Relaxed structures: F-43m InSb(110) on P42/mnm SnO2(100)

3 cells of InSb(110) on 6 of SnO2(100), with [1-12] along [01-2]; the film is strained by +2.9% and −1.8% in the plane and −0.6% along its normal. The learned potential PET-MAD placed the film on the substrate, for up to three pairs of terminations. DFT then relaxed up to 6 Å on each side of the interface, with the rest of the substrate held and the rest of the film rigid, and the same atoms of each slab alone.

The interface (30 In, 96 O, 30 Sb and 48 Sn atoms), relaxed in r2SCAN+rVV10:
204
Lattice="6.4097 4.7519 0 -6.4097 9.5039 0 0 0 56" pbc="T T F"
O -0.001 1.725 7.358
O -3.206 6.477 7.358
O -0.001 6.477 7.358
O 3.204 6.477 7.358
O -3.206 11.229 7.358
O -0.001 11.229 7.358
Sn 1.601 2.321 8.392
Sn -1.603 7.073 8.392
Sn 1.601 7.073 8.392
Sn 4.806 7.073 8.392
Sn -1.603 11.825 8.392
Sn 1.601 11.825 8.392
O 0 3.425 9.251
O 3.205 3.425 9.251
O -3.205 8.177 9.251
O 0 8.177 9.251
O 3.205 8.177 9.251
O 0 12.929 9.251
O -1.604 5.725 9.909
O 1.601 5.725 9.909
O 4.806 5.725 9.909
O -4.809 10.477 9.909
O -1.604 10.477 9.909
O 1.601 10.477 9.909
Sn -0.001 0.005 10.794
Sn -3.206 4.757 10.794
Sn -0.001 4.757 10.794
Sn 3.203 4.757 10.794
Sn -3.206 9.509 10.794
Sn -0.001 9.509 10.794
O -1.604 3.822 11.701
O 1.601 3.822 11.701
O 4.806 3.822 11.701
O -4.809 8.574 11.701
O -1.604 8.574 11.701
O 1.601 8.574 11.701
O 0 1.451 12.253
O -3.205 6.203 12.253
O 0 6.203 12.253
O 3.205 6.203 12.253
O -3.205 10.955 12.253
O 0 10.955 12.253
Sn -1.602 2.376 13.166
Sn 1.602 2.376 13.166
Sn -4.807 7.128 13.166
Sn -1.602 7.128 13.166
Sn 1.602 7.128 13.166
Sn -1.602 11.88 13.166
O 0 3.3 14.089
O 3.205 3.3 14.089
O -3.205 8.052 14.089
O 0 8.052 14.089
O 3.205 8.052 14.089
O 0 12.803 14.089
O -1.602 5.676 14.618
O 1.602 5.676 14.618
O 4.807 5.676 14.618
O -4.807 10.427 14.618
O -1.602 10.427 14.618
O 1.602 10.427 14.618
Sn 0 0 15.542
Sn -3.205 4.752 15.542
Sn 0 4.752 15.542
Sn 3.205 4.752 15.542
Sn -3.205 9.504 15.542
Sn 0 9.504 15.542
O -1.602 3.828 16.465
O 1.602 3.828 16.465
O 4.807 3.828 16.465
O -4.807 8.58 16.465
O -1.602 8.58 16.465
O 1.602 8.58 16.465
O 0 1.452 16.994
O -3.205 6.204 16.994
O 0 6.204 16.994
O 3.205 6.204 16.994
O -3.205 10.956 16.994
O 0 10.956 16.994
Sn -1.602 2.376 17.918
Sn 1.602 2.376 17.918
Sn -4.807 7.128 17.918
Sn -1.602 7.128 17.918
Sn 1.602 7.128 17.918
Sn -1.602 11.88 17.918
O 0 3.3 18.841
O 3.205 3.3 18.841
O -3.205 8.052 18.841
O 0 8.052 18.841
O 3.205 8.052 18.841
O 0 12.803 18.841
O -1.602 5.676 19.37
O 1.602 5.676 19.37
O 4.807 5.676 19.37
O -4.807 10.427 19.37
O -1.602 10.427 19.37
O 1.602 10.427 19.37
Sn 0 0 20.294
Sn -3.205 4.752 20.294
Sn 0 4.752 20.294
Sn 3.205 4.752 20.294
Sn -3.205 9.504 20.294
Sn 0 9.504 20.294
O -1.614 3.821 21.249
O 1.597 3.822 21.232
O 4.803 3.84 21.212
O -4.806 8.608 21.207
O -1.59 8.588 21.196
O 1.611 8.573 21.215
O -0.012 1.441 21.749
O -3.204 6.231 21.723
O 0.002 6.2 21.747
O 0.011 10.98 21.733
O 3.208 6.182 21.782
O -3.197 10.937 21.763
Sn -1.605 7.146 22.62
Sn 1.611 7.123 22.639
Sn 1.602 2.324 22.698
Sn 4.814 7.064 22.703
Sn -4.806 7.216 22.669
Sn -1.606 11.897 22.667
O -0.03 3.301 23.578
O 3.175 3.333 23.571
O 0.03 8.047 23.563
O -3.145 8.105 23.555
O -0.038 12.831 23.594
O 3.216 8.021 23.665
O 1.666 10.42 23.964
O -1.559 5.772 24.158
O 1.569 5.785 24.188
O -4.89 10.428 24.168
O -1.549 10.492 24.166
O 4.8 5.714 24.289
Sn 0.044 9.534 24.887
Sn 0.036 4.692 25
Sn -3.16 4.806 24.96
Sn 3.172 4.743 25.077
Sn -3.278 9.459 25.138
Sn 0 14.064 25.269
O -4.753 8.251 25.826
O 1.559 3.925 26.041
O 4.57 3.687 26.095
O -1.354 8.597 26.072
O -1.573 4.255 26.178
O 1.636 9.299 26.163
In -3.022 11.619 27.2
Sb 2.66 6.601 27.64
Sb 0.621 1.155 27.708
In -1.322 3.092 28.046
Sb -1.442 9.171 28.079
In 1.339 8.963 28.29
In 0.121 13.59 29.83
Sb 3.891 3.083 29.886
Sb -0.445 4.827 30.031
In -2.024 7.131 29.965
Sb 1.718 11.163 29.993
In 2.325 5.364 30.102
Sb 0.633 0.798 32.24
In -0.938 3.173 32.24
Sb 2.769 7.134 32.24
Sb -1.504 8.718 32.24
In 1.198 9.509 32.24
In -3.075 11.093 32.24
Sb 3.837 3.174 34.533
Sb -0.436 4.758 34.533
In 2.267 5.549 34.533
In -2.006 7.133 34.533
Sb 1.701 11.094 34.533
In 0.13 13.469 34.533
Sb 0.633 0.798 36.826
In -0.938 3.173 36.826
Sb 2.769 7.134 36.826
Sb -1.504 8.718 36.826
In 1.198 9.509 36.826
In -3.075 11.093 36.826
Sb 3.837 3.174 39.119
Sb -0.436 4.758 39.119
In 2.267 5.549 39.119
In -2.006 7.133 39.119
Sb 1.701 11.094 39.119
In 0.13 13.469 39.119
Sb 0.633 0.798 41.412
In -0.938 3.173 41.412
Sb 2.769 7.134 41.412
Sb -1.504 8.718 41.412
In 1.198 9.509 41.412
In -3.075 11.093 41.412
Sb 3.837 3.174 43.705
Sb -0.436 4.758 43.705
In 2.267 5.549 43.705
In -2.006 7.133 43.705
Sb 1.701 11.094 43.705
In 0.13 13.469 43.705
Sb 0.643 0.848 45.969
Sb 2.779 7.184 45.969
Sb -1.494 8.768 45.969
In -0.927 3.222 46.054
In 1.209 9.558 46.054
In -3.064 11.142 46.054
In 2.115 5.099 47.705
In -2.158 6.683 47.705
In -0.022 13.019 47.705
Sb 3.769 3.001 48.528
Sb -0.504 4.585 48.528
Sb 1.633 10.921 48.528

The strained slab of F-43m InSb(110) alone (30 In and 30 Sb atoms), relaxed in r2SCAN+rVV10:
60
Lattice="6.4097 4.7519 0 -6.4097 9.5039 0 0 0 34.56" pbc="T T F"
Sb 0.631 0.801 6.713
Sb 2.768 7.137 6.713
Sb -1.506 8.722 6.714
In -1.025 2.909 7.547
In 1.112 9.244 7.547
In -3.162 10.829 7.546
In 2.361 5.79 9.185
In -1.912 7.374 9.185
In 0.225 13.71 9.185
Sb 3.927 3.41 9.29
Sb -0.346 4.994 9.29
Sb 1.79 11.329 9.29
Sb 0.702 0.981 11.546
In -0.868 3.356 11.546
Sb 2.839 7.317 11.546
Sb -1.434 8.901 11.546
In 1.268 9.691 11.546
In -3.005 11.275 11.546
Sb 3.907 3.357 13.839
Sb -0.366 4.941 13.839
In 2.337 5.731 13.839
In -1.937 7.316 13.839
Sb 1.771 11.277 13.839
In 0.2 13.651 13.839
Sb 0.702 0.981 16.132
In -0.868 3.356 16.132
Sb 2.839 7.317 16.132
Sb -1.434 8.901 16.132
In 1.268 9.691 16.132
In -3.005 11.275 16.132
Sb 3.907 3.357 18.425
Sb -0.366 4.941 18.425
In 2.337 5.731 18.425
In -1.937 7.316 18.425
Sb 1.771 11.277 18.425
In 0.2 13.651 18.425
Sb 0.702 0.981 20.718
In -0.868 3.356 20.718
Sb 2.839 7.317 20.718
Sb -1.434 8.901 20.718
In 1.268 9.691 20.718
In -3.005 11.275 20.718
Sb 3.907 3.357 23.011
Sb -0.366 4.941 23.011
In 2.337 5.731 23.011
In -1.937 7.316 23.011
Sb 1.771 11.277 23.011
In 0.2 13.651 23.011
Sb 0.712 1.03 25.275
Sb 2.849 7.366 25.275
Sb -1.424 8.95 25.275
In -0.858 3.405 25.36
In 1.279 9.741 25.36
In -2.994 11.325 25.36
In 2.184 5.282 27.011
In -2.089 6.866 27.011
In 0.048 13.202 27.011
Sb 3.839 3.183 27.834
Sb -0.434 4.768 27.834
Sb 1.703 11.103 27.834
